Relaxed surfaces of Hg3Re8Se16 (P-1)

Miller indices refer to the conventional cell with roughly a = 6.6 Å, b = 6.7 Å, c = 16.2 Å, alpha = 101.0°, beta = 78.6°, gamma = 119.0°. A slab's termination, or an adsorbate's site, needn't be the most stable one. Unless it was free, the lattice is the bulk crystal's, which may come from another functional.

A (001) slab (Hg3Re8Se16), relaxed in r2SCAN+rVV10:
27
Lattice="6.6028 0 0 3.2451 5.8816 0 0 0 27.6032" pbc="T T F"
Se 3.384 0.468 7.258
Se 6.58 0.745 7.478
Se 8.326 3.448 7.712
Se 4.869 3.634 7.891
Re 1.888 1.201 9.081
Re 4.748 1.348 9.123
Re 6.797 4.784 9.156
Re 3.056 4.935 9.208
Se 6.674 2.5 10.397
Se 3.223 2.688 10.572
Se 4.971 5.389 10.81
Se 8.149 5.664 11.028
Hg 1.745 1.985 13.802
Hg 5.046 1.985 13.802
Hg 3.367 4.926 13.802
Se 5.188 4.187 16.575
Se 8.366 4.462 16.794
Se 6.869 1.281 17.031
Se 3.418 1.47 17.206
Re 3.678 4.916 18.395
Re 6.54 5.067 18.448
Re 5.343 2.622 18.48
Re 1.601 2.768 18.522
Se 5.223 0.336 19.713
Se 1.766 0.522 19.891
Se 3.512 3.225 20.125
Se 6.708 3.502 20.345
